Relaxed structures from a DFT study of the reaction NH2* + aniline → NHPh* + NH3 (surface group's replacement) on β-Si3N4(10-10) with 4.5 NH2 and 4.5 NH per nm²

They can include metastable forms, forms that only their symmetry keeps from distorting, and reference structures, such as a clean host or a free molecule. Many lattices were held, and may come from another functional. Learned potentials proposed many of the starting structures, and made any amorphous part.

A slab (6 C, 37 H, 55 N and 36 Si atoms), relaxed in r2SCAN+rVV10 with the first 48 atoms held:
134
Lattice="11.5584 0 0 -1.5723 11.451 0 0 0 25" pbc="T T F"
H 10.957 0.417 6
H 8.768 2.325 6
H 6.58 4.234 6
H 4.391 6.142 6
H 2.203 8.051 6
H 0.014 9.96 6
H 4.838 0.961 7.159
H 2.649 2.869 7.159
H 0.461 4.778 7.159
H 9.831 6.686 7.159
H 7.642 8.595 7.159
H 5.454 10.504 7.159
Si 10.872 0.317 7.477
Si 8.683 2.225 7.477
Si 6.495 4.134 7.477
Si 4.306 6.042 7.477
Si 2.118 7.951 7.477
Si -0.071 9.859 7.477
N 5.232 0.477 7.955
N 9.247 0.663 7.975
N 3.044 2.386 7.955
N 7.058 2.571 7.975
N 0.855 4.294 7.955
N 4.87 4.48 7.975
N 10.225 6.203 7.955
N 2.681 6.388 7.975
N 8.037 8.111 7.955
N 0.493 8.297 7.975
N 5.848 10.02 7.955
N 9.863 10.205 7.975
N 0.355 1.511 8.179
N 9.725 3.42 8.179
N 7.536 5.328 8.179
N 5.348 7.237 8.179
N 3.159 9.145 8.179
N 0.971 11.054 8.179
Si 1.998 1.187 8.629
Si -0.191 3.095 8.629
Si 9.18 5.003 8.629
Si 6.991 6.912 8.629
Si 4.803 8.82 8.629
Si 2.614 10.729 8.629
Si 6.138 1.516 8.997
Si 3.95 3.425 8.997
Si 1.761 5.333 8.997
Si -0.427 7.242 8.997
Si 8.943 9.15 8.997
Si 6.754 11.059 8.997
N 7.248 0.6 9.942
N 5.062 2.507 9.945
N 2.874 4.412 9.94
N 0.685 6.326 9.941
N 7.871 10.143 9.946
N 10.062 8.239 9.95
N 2.106 1.257 10.356
N -0.07 3.177 10.359
N 9.3 5.086 10.362
N 7.115 6.996 10.361
N 4.93 8.906 10.359
N 2.738 10.811 10.358
Si 3.238 0.349 11.305
Si 1.047 2.255 11.309
Si 10.419 4.165 11.311
Si 8.234 6.079 11.313
Si 6.046 7.989 11.312
Si 3.859 9.895 11.311
Si 7.369 0.73 11.667
Si 5.191 2.636 11.669
Si 2.993 4.526 11.662
Si 0.806 6.448 11.662
Si 10.188 8.369 11.68
Si 7.999 10.271 11.673
N 9.004 0.396 12.125
N 6.827 2.313 12.141
N 4.628 4.209 12.15
N 2.439 6.101 12.122
N 0.268 8.021 12.159
N 9.638 9.946 12.164
N 4.148 1.428 12.272
N 1.956 3.322 12.301
N -0.236 5.242 12.305
N 9.145 7.151 12.309
N 6.961 9.054 12.309
N 4.769 10.962 12.303
N 0.143 1.235 12.384
N 9.529 3.133 12.385
N 7.334 5.048 12.385
N 5.144 6.955 12.382
N 2.963 8.848 12.368
N 0.774 10.772 12.381
Si 10.068 1.547 12.843
Si 5.698 5.374 12.843
Si 3.496 7.268 12.823
Si 1.327 9.206 12.848
Si 7.898 3.47 12.859
Si -0.852 11.129 12.878
H 0.165 4.784 13.115
H 9.534 6.683 13.12
H 7.35 8.587 13.12
H 5.137 10.515 13.133
H 4.255 1.169 13.243
H 2.305 2.885 13.151
N 9.943 1.245 14.543
N 3.254 7.028 14.508
N 7.844 3.228 14.571
H 0.278 3.274 14.623
N 5.625 5.094 14.555
N 1.154 9.124 14.574
N -0.84 11.13 14.605
H 8.991 1.392 14.868
H 4.687 5.084 14.936
H 2.747 6.225 14.851
H 1.533 8.249 14.929
H 1.838 1.343 15.047
H 6.971 3.583 14.958
H 1.666 9.867 15.04
H -0.425 10.28 14.982
H 9.79 11.29 14.986
H 10.548 1.796 15.143
H 8.618 3.646 15.076
H 6.186 5.727 15.116
H 3.854 7.421 15.216
N 2.526 2.07 15.294
C 0.837 3.799 15.392
H -0.568 5.407 15.534
H 3.32 1.682 15.782
C 2.056 3.254 15.83
C 0.372 5.004 15.901
C 2.801 3.98 16.773
C 1.105 5.706 16.855
H 3.751 3.581 17.12
H 0.739 6.648 17.249
C 2.325 5.183 17.279
H 2.915 5.716 18.018

A slab (6 C, 37 H, 55 N and 36 Si atoms), relaxed in r2SCAN+rVV10 with the first 48 atoms held:
134
Lattice="11.5584 0 0 -1.5723 11.451 0 0 0 25" pbc="T T F"
H 10.956 0.417 6
H 8.768 2.326 6
H 6.58 4.234 6
H 4.391 6.142 6
H 2.203 8.051 6
H 0.014 9.96 6
H 4.838 0.961 7.159
H 2.649 2.87 7.159
H 0.461 4.778 7.159
H 9.831 6.686 7.159
H 7.642 8.595 7.159
H 5.454 10.504 7.159
Si 10.872 0.317 7.477
Si 8.683 2.225 7.477
Si 6.495 4.134 7.477
Si 4.306 6.042 7.477
Si 2.118 7.951 7.477
Si -0.071 9.859 7.477
N 5.232 0.477 7.956
N 9.247 0.663 7.975
N 3.044 2.386 7.956
N 7.058 2.571 7.975
N 0.855 4.294 7.956
N 4.87 4.48 7.975
N 10.225 6.203 7.956
N 2.681 6.388 7.975
N 8.037 8.111 7.956
N 0.493 8.297 7.975
N 5.848 10.02 7.956
N 9.863 10.205 7.975
N 0.355 1.511 8.179
N 9.725 3.42 8.179
N 7.536 5.328 8.179
N 5.348 7.237 8.179
N 3.159 9.145 8.179
N 0.971 11.054 8.179
Si 1.998 1.186 8.629
Si -0.19 3.095 8.629
Si 9.18 5.004 8.629
Si 6.991 6.912 8.629
Si 4.802 8.82 8.629
Si 2.614 10.729 8.629
Si 6.138 1.516 8.997
Si 3.95 3.425 8.997
Si 1.761 5.333 8.997
Si -0.427 7.242 8.997
Si 8.943 9.15 8.997
Si 6.754 11.059 8.997
N 7.25 0.6 9.944
N 5.062 2.509 9.945
N 2.874 4.418 9.947
N 0.688 6.325 9.945
N 10.056 8.234 9.947
N 7.869 10.143 9.945
N 2.124 1.268 10.357
N -0.068 3.171 10.354
N 9.3 5.08 10.356
N 7.121 6.993 10.359
N 4.932 8.903 10.359
N 2.742 10.812 10.358
Si 3.242 0.35 11.308
Si 1.049 2.253 11.307
Si 10.418 4.155 11.305
Si 8.235 6.067 11.313
Si 6.048 7.978 11.307
Si 3.86 9.891 11.306
Si 7.37 0.727 11.67
Si 5.182 2.632 11.672
Si 2.992 4.537 11.674
Si 0.802 6.441 11.671
Si 10.17 8.351 11.676
Si 7.985 10.266 11.672
N 9.003 0.39 12.139
N 6.816 2.301 12.146
N 4.626 4.207 12.147
N 0.248 8.019 12.149
N 2.436 6.113 12.164
N 9.618 9.928 12.159
N 4.15 1.413 12.309
N 1.957 3.323 12.293
N -0.24 5.233 12.283
N 9.13 7.142 12.317
N 6.946 9.051 12.313
N 4.763 10.959 12.31
N 0.156 1.213 12.367
N 9.528 3.119 12.373
N 7.338 5.026 12.37
N 5.151 6.934 12.364
N 2.959 8.843 12.357
N 0.771 10.753 12.36
Si 10.083 1.543 12.848
Si 5.711 5.359 12.842
Si 3.526 7.275 12.836
Si 1.333 9.181 12.826
Si -0.857 11.093 12.84
Si 7.901 3.453 12.855
H 4.547 0.944 13.115
H 7.366 8.565 13.098
H 5.173 10.482 13.106
H 2.233 2.932 13.184
H -0.021 4.875 13.205
H 9.508 6.701 13.152
N 10.019 1.261 14.549
N 7.855 3.197 14.56
N 5.655 5.107 14.554
N 3.494 7.058 14.555
N 1.254 8.947 14.552
N -0.891 10.866 14.564
H 1.559 5.238 14.826
H 9.09 1.451 14.916
H 4.749 5.354 14.945
H 0.393 9.378 14.902
H 9.742 11.109 14.92
H 1.341 0.028 15.037
H 6.963 3.466 14.968
H 0.05 7.154 14.977
H 2.607 7.314 14.979
H 4.236 7.544 15.047
H 2.03 9.379 15.045
H 10.673 1.823 15.089
H 8.609 3.636 15.08
H 6.369 5.614 15.068
N -0.703 6.557 15.314
C 0.878 4.731 15.506
H 2.186 3.061 15.765
H 10.166 7.078 15.836
C -0.336 5.342 15.862
C 1.23 3.499 16.041
C 10.37 4.661 16.746
C 0.388 2.836 16.931
H 9.426 5.119 17.034
C 10.732 3.429 17.271
H 0.671 1.88 17.357
H 10.058 2.925 17.958

A slab (6 C, 34 H, 54 N and 36 Si atoms), relaxed in r2SCAN+rVV10 with the first 48 atoms held:
130
Lattice="11.5584 0 0 -1.5723 11.451 0 0 0 25" pbc="T T F"
H 10.957 0.417 6
H 8.768 2.325 6
H 6.58 4.234 6
H 4.391 6.142 6
H 2.203 8.051 6
H 0.014 9.96 6
H 4.838 0.961 7.159
H 2.649 2.869 7.159
H 0.461 4.778 7.159
H 9.831 6.686 7.159
H 7.642 8.595 7.159
H 5.454 10.504 7.159
Si 10.872 0.317 7.477
Si 8.683 2.225 7.477
Si 6.495 4.134 7.477
Si 4.306 6.042 7.477
Si 2.118 7.951 7.477
Si -0.071 9.859 7.477
N 5.232 0.477 7.955
N 9.247 0.663 7.975
N 3.044 2.386 7.955
N 7.058 2.571 7.975
N 0.855 4.294 7.955
N 4.87 4.48 7.975
N 10.225 6.203 7.955
N 2.681 6.388 7.975
N 8.037 8.111 7.955
N 0.493 8.297 7.975
N 5.848 10.02 7.955
N 9.863 10.205 7.975
N 0.355 1.511 8.179
N 9.725 3.42 8.179
N 7.536 5.328 8.179
N 5.348 7.237 8.179
N 3.159 9.145 8.179
N 0.971 11.054 8.179
Si 1.998 1.187 8.629
Si -0.191 3.095 8.629
Si 9.18 5.003 8.629
Si 6.991 6.912 8.629
Si 4.803 8.82 8.629
Si 2.614 10.729 8.629
Si 6.138 1.516 8.997
Si 3.95 3.425 8.997
Si 1.761 5.333 8.997
Si -0.427 7.242 8.997
Si 8.943 9.15 8.997
Si 6.754 11.059 8.997
N 7.253 0.603 9.941
N 5.059 2.505 9.946
N 2.873 4.416 9.946
N 0.686 6.327 9.945
N 10.057 8.233 9.944
N 7.865 10.14 9.942
N 2.12 1.262 10.357
N -0.066 3.173 10.359
N 9.307 5.084 10.359
N 7.119 6.992 10.358
N 4.931 8.9 10.356
N 2.743 10.815 10.358
Si 3.24 0.347 11.31
Si 1.046 2.245 11.311
Si 10.417 4.155 11.31
Si 8.23 6.065 11.309
Si 6.045 7.976 11.308
Si 3.859 9.889 11.302
Si 7.369 0.723 11.668
Si 5.182 2.631 11.673
Si 2.992 4.534 11.674
Si 0.801 6.44 11.671
Si 10.168 8.357 11.671
Si 7.988 10.267 11.667
N 9.002 0.388 12.142
N 6.814 2.297 12.141
N 9.621 9.934 12.131
N 4.625 4.205 12.152
N 2.432 6.108 12.152
N 0.242 8.013 12.16
N 4.144 1.417 12.298
N 1.945 3.325 12.307
N -0.239 5.229 12.314
N 9.135 7.138 12.31
N 2.951 8.839 12.344
N 6.951 9.048 12.308
N 4.778 10.943 12.306
N 0.154 1.205 12.371
N 9.524 3.114 12.368
N 7.336 5.024 12.366
N 5.145 6.935 12.362
N 0.776 10.756 12.374
Si 10.084 1.54 12.849
Si 7.895 3.449 12.846
Si 5.708 5.363 12.849
Si 3.516 7.269 12.839
Si 1.328 9.181 12.817
Si -0.86 11.082 12.861
H 5.256 10.428 13.04
H 2.304 2.881 13.145
H 0.184 4.74 13.095
H 9.546 6.657 13.102
H 7.35 8.58 13.114
H 4.389 1.054 13.211
H 3.39 10.514 14.214
N 3.469 7.025 14.549
N 1.225 8.953 14.544
N 10.029 1.285 14.555
N 7.835 3.189 14.554
N 5.664 5.119 14.559
N -0.939 10.804 14.552
H 0.29 8.693 14.837
H 9.122 1.528 14.945
H 6.924 3.434 14.936
H 4.761 5.384 14.947
H 2.549 7.198 14.938
H 9.731 11.089 14.954
H 10.747 1.775 15.078
H 8.541 3.698 15.077
H 6.383 5.626 15.064
H 4.123 7.604 15.067
H -0.178 11.157 15.121
C 2.976 10.521 15.216
C 1.846 9.742 15.511
H 6.016 0.45 15.932
C 3.573 11.305 16.195
C 1.344 9.777 16.821
H 0.466 9.186 17.066
C 3.068 11.336 17.491
C 1.949 10.564 17.792
H 5.108 0.5 18.252
H 1.538 10.575 18.797

A slab (6 C, 34 H, 54 N and 36 Si atoms), relaxed in r2SCAN+rVV10 with the first 48 atoms held:
130
Lattice="11.5584 0 0 -1.5723 11.451 0 0 0 25" pbc="T T F"
H 10.957 0.417 6
H 8.768 2.325 6
H 6.58 4.234 6
H 4.391 6.142 6
H 2.203 8.051 6
H 0.014 9.96 6
H 4.838 0.961 7.159
H 2.649 2.869 7.159
H 0.461 4.778 7.159
H 9.831 6.686 7.159
H 7.642 8.595 7.159
H 5.454 10.504 7.159
Si 10.872 0.317 7.477
Si 8.683 2.225 7.477
Si 6.495 4.134 7.477
Si 4.306 6.042 7.477
Si 2.118 7.951 7.477
Si -0.071 9.859 7.477
N 5.232 0.477 7.955
N 9.247 0.663 7.975
N 3.044 2.386 7.955
N 7.058 2.571 7.975
N 0.855 4.294 7.955
N 4.87 4.48 7.975
N 10.225 6.203 7.955
N 2.681 6.388 7.975
N 8.037 8.111 7.955
N 0.493 8.297 7.975
N 5.848 10.02 7.955
N 9.863 10.205 7.975
N 0.355 1.511 8.179
N 9.725 3.42 8.179
N 7.536 5.328 8.179
N 5.348 7.237 8.179
N 3.159 9.145 8.179
N 0.971 11.054 8.179
Si 1.998 1.187 8.629
Si -0.191 3.095 8.629
Si 9.18 5.003 8.629
Si 6.991 6.912 8.629
Si 4.803 8.82 8.629
Si 2.614 10.729 8.629
Si 6.138 1.516 8.997
Si 3.95 3.425 8.997
Si 1.761 5.333 8.997
Si -0.427 7.242 8.997
Si 8.943 9.15 8.997
Si 6.754 11.059 8.997
N 7.255 0.602 9.946
N 5.057 2.504 9.946
N 2.872 4.415 9.948
N 0.686 6.325 9.946
N 10.057 8.234 9.943
N 7.869 10.144 9.946
N 2.117 1.263 10.355
N -0.069 3.17 10.357
N 9.306 5.088 10.356
N 7.118 6.997 10.357
N 4.93 8.904 10.356
N 2.743 10.818 10.357
Si 3.239 0.35 11.305
Si 1.042 2.242 11.31
Si 10.409 4.149 11.306
Si 8.222 6.061 11.305
Si 6.041 7.978 11.306
Si 3.861 9.895 11.302
Si 7.378 0.725 11.678
Si 5.18 2.629 11.674
Si 2.989 4.53 11.676
Si 0.799 6.428 11.671
Si 10.159 8.34 11.667
Si 7.981 10.272 11.675
N 6.809 2.296 12.143
N 9.013 0.392 12.163
N 4.619 4.203 12.155
N 2.428 6.105 12.16
N 0.234 8.001 12.157
N 9.613 9.91 12.151
N 4.139 1.418 12.293
N 9.506 3.113 12.346
N 1.935 3.327 12.299
N -0.251 5.227 12.313
N 9.129 7.126 12.32
N 2.944 8.842 12.339
N 6.95 9.044 12.309
N 4.778 10.944 12.31
N 0.155 1.196 12.369
N 7.323 5.02 12.351
N 5.138 6.935 12.355
N 0.768 10.755 12.364
Si 7.889 3.451 12.843
Si 5.703 5.362 12.844
Si 3.513 7.273 12.835
Si 1.316 9.177 12.796
Si -0.875 11.08 12.836
Si 10.091 1.572 12.89
H 9.596 6.596 13.05
H 0.141 4.745 13.116
H 7.364 8.557 13.097
H 5.228 10.442 13.069
H 4.344 1.087 13.228
H 2.206 2.944 13.196
H 3.249 10.616 14.242
N 7.846 3.209 14.546
N 3.484 7.039 14.547
N 1.191 8.932 14.52
N -1.047 10.886 14.541
N 10.131 1.559 14.596
N 5.668 5.126 14.555
H 0.375 8.421 14.827
H 10.09 10.03 14.868
H 10.72 0.825 14.977
H 6.961 3.486 14.96
H 4.77 5.395 14.951
H 2.572 7.198 14.958
H 9.237 1.629 15.061
H 8.613 3.626 15.061
H 6.395 5.629 15.053
H 4.146 7.618 15.055
C 2.83 10.578 15.242
H -0.29 11.156 15.157
C 1.756 9.716 15.518
H 5.778 0.577 15.999
C 3.378 11.368 16.245
C 1.265 9.669 16.832
H 0.436 9.004 17.066
C 2.879 11.321 17.543
C 1.822 10.462 17.827
H 4.881 0.491 18.322
H 1.42 10.409 18.834

A slab (6 C, 34 H, 54 N and 36 Si atoms), relaxed in r2SCAN+rVV10 with the first 48 atoms held:
130
Lattice="11.5584 0 0 -1.5723 11.451 0 0 0 25" pbc="T T F"
H 10.957 0.417 6
H 8.768 2.325 6
H 6.58 4.234 6
H 4.391 6.142 6
H 2.203 8.051 6
H 0.014 9.96 6
H 4.838 0.961 7.159
H 2.649 2.869 7.159
H 0.461 4.778 7.159
H 9.831 6.686 7.159
H 7.642 8.595 7.159
H 5.454 10.504 7.159
Si 10.872 0.317 7.477
Si 8.683 2.225 7.477
Si 6.495 4.134 7.477
Si 4.306 6.042 7.477
Si 2.118 7.951 7.477
Si -0.071 9.859 7.477
N 5.232 0.477 7.955
N 9.247 0.663 7.975
N 3.044 2.386 7.955
N 7.058 2.571 7.975
N 0.855 4.294 7.955
N 4.87 4.48 7.975
N 10.225 6.203 7.955
N 2.681 6.388 7.975
N 8.037 8.111 7.955
N 0.493 8.297 7.975
N 5.848 10.02 7.955
N 9.863 10.205 7.975
N 0.355 1.511 8.179
N 9.725 3.42 8.179
N 7.536 5.328 8.179
N 5.348 7.237 8.179
N 3.159 9.145 8.179
N 0.971 11.054 8.179
Si 1.998 1.187 8.629
Si -0.191 3.095 8.629
Si 9.18 5.003 8.629
Si 6.991 6.912 8.629
Si 4.803 8.82 8.629
Si 2.614 10.729 8.629
Si 6.138 1.516 8.997
Si 3.95 3.425 8.997
Si 1.761 5.333 8.997
Si -0.427 7.242 8.997
Si 8.943 9.15 8.997
Si 6.754 11.059 8.997
N 7.253 0.605 9.941
N 2.871 4.415 9.947
N 0.685 6.326 9.946
N 10.057 8.234 9.947
N 7.865 10.139 9.941
N 5.063 2.507 9.95
N 2.117 1.262 10.358
N -0.067 3.171 10.358
N 9.306 5.081 10.358
N 7.12 6.997 10.355
N 4.932 8.904 10.355
N 2.742 10.817 10.357
Si 3.239 0.347 11.309
Si 1.042 2.244 11.31
Si 10.413 4.15 11.31
Si 8.225 6.062 11.305
Si 6.039 7.972 11.303
Si 3.855 9.888 11.299
Si 7.359 0.725 11.668
Si 5.189 2.631 11.682
Si 2.986 4.528 11.676
Si 0.795 6.434 11.673
Si 10.164 8.35 11.675
Si 7.983 10.252 11.665
N 8.989 0.367 12.135
N 9.615 9.928 12.143
N 6.823 2.297 12.167
N 4.615 4.199 12.157
N 2.424 6.102 12.155
N 0.237 8.007 12.165
N 4.148 1.412 12.298
N 1.941 3.318 12.31
N 7.316 5.019 12.337
N -0.247 5.226 12.31
N 5.132 6.93 12.345
N 9.125 7.134 12.311
N 2.945 8.834 12.335
N 6.945 9.038 12.315
N 4.774 10.937 12.31
N 0.142 1.204 12.369
N 9.522 3.098 12.361
N 0.771 10.752 12.366
Si 10.064 1.525 12.817
Si 5.7 5.362 12.84
Si 3.51 7.265 12.832
Si 1.324 9.178 12.81
Si 7.905 3.479 12.874
Si -0.862 11.083 12.861
H 5.284 10.395 13.004
H 2.313 2.866 13.138
H 0.142 4.76 13.121
H 9.517 6.655 13.115
H 7.383 8.536 13.082
H 4.396 1.043 13.209
H 3.383 10.527 14.201
N 9.943 1.211 14.513
N 5.676 5.137 14.547
N 3.473 7.027 14.543
N 1.228 8.952 14.538
N 7.947 3.487 14.584
N -0.904 10.827 14.558
H 0.301 8.671 14.838
H 9.083 0.841 14.888
H 2.554 7.194 14.938
H 8.55 2.825 15.04
H 4.782 5.403 14.952
H 6.416 5.626 15.039
H 9.795 11.156 14.981
H 7.064 3.622 15.059
H 4.129 7.607 15.056
H -0.11 11.153 15.095
H 10.449 1.762 15.192
C 2.975 10.524 15.206
C 1.852 9.735 15.506
H 6 0.47 15.916
C 3.57 11.308 16.185
C 1.363 9.756 16.821
H 0.492 9.155 17.07
C 3.077 11.327 17.486
C 1.969 10.542 17.793
H 5.117 0.494 18.245
H 1.567 10.543 18.802

A slab (6 C, 34 H, 54 N and 36 Si atoms), relaxed in r2SCAN+rVV10 with the first 48 atoms held:
130
Lattice="11.5584 0 0 -1.5723 11.451 0 0 0 25" pbc="T T F"
H 10.956 0.417 6
H 8.768 2.326 6
H 6.58 4.234 6
H 4.391 6.142 6
H 2.203 8.051 6
H 0.014 9.96 6
H 4.838 0.961 7.159
H 2.649 2.87 7.159
H 0.461 4.778 7.159
H 9.831 6.686 7.159
H 7.642 8.595 7.159
H 5.454 10.504 7.159
Si 10.872 0.317 7.477
Si 8.683 2.225 7.477
Si 6.495 4.134 7.477
Si 4.306 6.042 7.477
Si 2.118 7.951 7.477
Si -0.071 9.859 7.477
N 5.232 0.477 7.956
N 9.247 0.663 7.975
N 3.044 2.386 7.956
N 7.058 2.571 7.975
N 0.855 4.294 7.956
N 4.87 4.48 7.975
N 10.225 6.203 7.956
N 2.681 6.388 7.975
N 8.037 8.111 7.956
N 0.493 8.297 7.975
N 5.848 10.02 7.956
N 9.863 10.205 7.975
N 0.355 1.511 8.179
N 9.725 3.42 8.179
N 7.536 5.328 8.179
N 5.348 7.237 8.179
N 3.159 9.145 8.179
N 0.971 11.054 8.179
Si 1.998 1.186 8.629
Si -0.19 3.095 8.629
Si 9.18 5.004 8.629
Si 6.991 6.912 8.629
Si 4.802 8.82 8.629
Si 2.614 10.729 8.629
Si 6.138 1.516 8.997
Si 3.95 3.425 8.997
Si 1.761 5.333 8.997
Si -0.427 7.242 8.997
Si 8.943 9.15 8.997
Si 6.754 11.059 8.997
N 7.253 0.603 9.942
N 5.06 2.506 9.946
N 2.874 4.417 9.947
N 0.687 6.328 9.945
N 10.058 8.234 9.945
N 7.865 10.141 9.942
N 2.119 1.262 10.358
N -0.066 3.173 10.359
N 9.307 5.084 10.359
N 7.119 6.992 10.358
N 4.931 8.901 10.356
N 2.743 10.816 10.359
Si 3.242 0.35 11.311
Si 1.048 2.247 11.312
Si 10.419 4.158 11.31
Si 8.233 6.069 11.31
Si 6.047 7.979 11.308
Si 3.862 9.892 11.303
Si 7.372 0.727 11.668
Si 5.184 2.635 11.672
Si 2.994 4.538 11.674
Si 0.804 6.444 11.671
Si 10.17 8.36 11.671
Si 7.991 10.27 11.667
N 9.006 0.393 12.142
N 6.818 2.302 12.14
N 9.625 9.939 12.131
N 4.629 4.21 12.151
N 2.436 6.113 12.152
N 0.246 8.017 12.159
N 4.146 1.423 12.296
N 1.947 3.329 12.305
N -0.238 5.234 12.311
N 9.136 7.143 12.307
N 2.956 8.844 12.35
N 6.952 9.053 12.305
N 4.776 10.95 12.306
N 0.159 1.21 12.377
N 9.528 3.119 12.373
N 7.34 5.028 12.37
N 5.149 6.94 12.366
N 0.78 10.761 12.379
Si 7.898 3.452 12.847
Si 3.52 7.273 12.842
Si 1.331 9.185 12.818
Si 10.087 1.544 12.851
Si 5.712 5.366 12.85
Si -0.856 11.085 12.864
H 0.161 4.761 13.114
H 9.522 6.677 13.12
H 7.323 8.603 13.133
H 5.229 10.451 13.065
H 4.377 1.071 13.217
H 2.283 2.9 13.159
H 3.36 10.553 14.234
N 1.224 8.945 14.543
N 10.03 1.284 14.558
N 7.836 3.189 14.556
N 5.666 5.12 14.56
N 3.473 7.024 14.551
N -0.934 10.802 14.555
H 0.293 8.669 14.832
H 9.122 1.526 14.948
H 6.926 3.439 14.938
H 4.763 5.386 14.948
H 2.553 7.198 14.942
H 9.737 11.085 14.961
H 10.748 1.771 15.083
H 8.545 3.691 15.079
H 6.385 5.626 15.066
H 4.128 7.602 15.07
H -0.171 11.149 15.124
C 2.963 10.515 15.242
C 1.848 9.71 15.526
H 5.998 0.432 15.991
C 3.568 11.265 16.243
C 1.368 9.688 16.845
H 0.502 9.075 17.079
C 3.085 11.238 17.548
C 1.98 10.442 17.837
H 5.131 0.376 18.326
H 1.585 10.407 18.848

A slab (6 C, 34 H, 54 N and 36 Si atoms), relaxed in r2SCAN+rVV10 with the first 48 atoms held:
130
Lattice="11.5584 0 0 -1.5723 11.451 0 0 0 25" pbc="T T F"
H 10.957 0.417 6
H 8.768 2.325 6
H 6.58 4.234 6
H 4.391 6.142 6
H 2.203 8.051 6
H 0.014 9.96 6
H 4.838 0.961 7.159
H 2.649 2.869 7.159
H 0.461 4.778 7.159
H 9.831 6.686 7.159
H 7.642 8.595 7.159
H 5.454 10.504 7.159
Si 10.872 0.317 7.477
Si 8.683 2.225 7.477
Si 6.495 4.134 7.477
Si 4.306 6.042 7.477
Si 2.118 7.951 7.477
Si -0.071 9.859 7.477
N 5.232 0.477 7.955
N 9.247 0.663 7.975
N 3.044 2.386 7.955
N 7.058 2.571 7.975
N 0.855 4.294 7.955
N 4.87 4.48 7.975
N 10.225 6.203 7.955
N 2.681 6.388 7.975
N 8.037 8.111 7.955
N 0.493 8.297 7.975
N 5.848 10.02 7.955
N 9.863 10.205 7.975
N 0.355 1.511 8.179
N 9.725 3.42 8.179
N 7.536 5.328 8.179
N 5.348 7.237 8.179
N 3.159 9.145 8.179
N 0.971 11.054 8.179
Si 1.998 1.187 8.629
Si -0.191 3.095 8.629
Si 9.18 5.003 8.629
Si 6.991 6.912 8.629
Si 4.803 8.82 8.629
Si 2.614 10.729 8.629
Si 6.138 1.516 8.997
Si 3.95 3.425 8.997
Si 1.761 5.333 8.997
Si -0.427 7.242 8.997
Si 8.943 9.15 8.997
Si 6.754 11.059 8.997
N 7.247 0.593 9.941
N 5.065 2.511 9.938
N 2.874 4.41 9.943
N 0.685 6.327 9.948
N 7.868 10.143 9.946
N 10.062 8.237 9.95
N 2.112 1.27 10.359
N -0.073 3.181 10.359
N 9.303 5.092 10.358
N 7.113 6.999 10.358
N 4.922 8.908 10.357
N 2.731 10.81 10.357
Si 3.227 0.347 11.306
Si 1.039 2.256 11.313
Si 10.413 4.167 11.309
Si 8.227 6.077 11.309
Si 6.035 7.984 11.308
Si 3.844 9.886 11.306
Si 7.364 0.706 11.662
Si 5.177 2.626 11.662
Si 3.003 4.529 11.669
Si 0.81 6.437 11.676
Si 10.179 8.363 11.682
Si 7.995 10.258 11.676
N 8.992 0.379 12.149
N 6.809 2.277 12.133
N 2.448 6.101 12.125
N 4.641 4.198 12.15
N 0.254 8.007 12.186
N 9.63 9.939 12.154
N 4.146 1.411 12.302
N 1.96 3.319 12.304
N -0.235 5.227 12.315
N 9.136 7.144 12.307
N 6.946 9.049 12.305
N 4.745 10.958 12.305
N 0.122 1.231 12.368
N 9.5 3.134 12.367
N 7.323 5.034 12.361
N 5.122 6.952 12.355
N 2.94 8.859 12.37
N 0.75 10.757 12.356
Si 10.052 1.557 12.832
Si 7.858 3.46 12.817
Si 5.684 5.397 12.849
Si 3.483 7.288 12.844
Si 1.31 9.208 12.84
Si -0.87 11.127 12.887
H 4.617 0.899 13.041
H 2.304 2.876 13.149
H 0.173 4.745 13.108
H 9.508 6.687 13.132
H 7.31 8.594 13.134
H 5.071 10.525 13.161
H 3.463 0.193 14.412
N 9.947 1.304 14.537
N 7.594 3.281 14.521
N 3.245 7.132 14.537
N 5.505 5.339 14.567
N 1.177 9.079 14.584
N -0.865 11.114 14.589
H 7.292 2.371 14.836
H 9.043 1.075 14.92
H 3.629 6.264 14.903
H 1.116 8.106 14.866
H 6.018 4.551 14.959
H 5.819 6.185 15.031
H -0.452 10.309 15.038
H 9.822 11.402 15.014
H 3.579 7.899 15.111
H 10.432 1.945 15.152
H 8.283 3.656 15.16
C 2.292 11.14 15.28
C 1.939 9.802 15.507
H 4.884 1.426 15.992
C 4.642 0.385 16.194
C 2.347 9.212 16.715
H 2.054 8.187 16.927
C 3.506 11.23 17.37
C 3.121 9.918 17.627
H 5.676 0.328 18.09
H 3.424 9.434 18.551
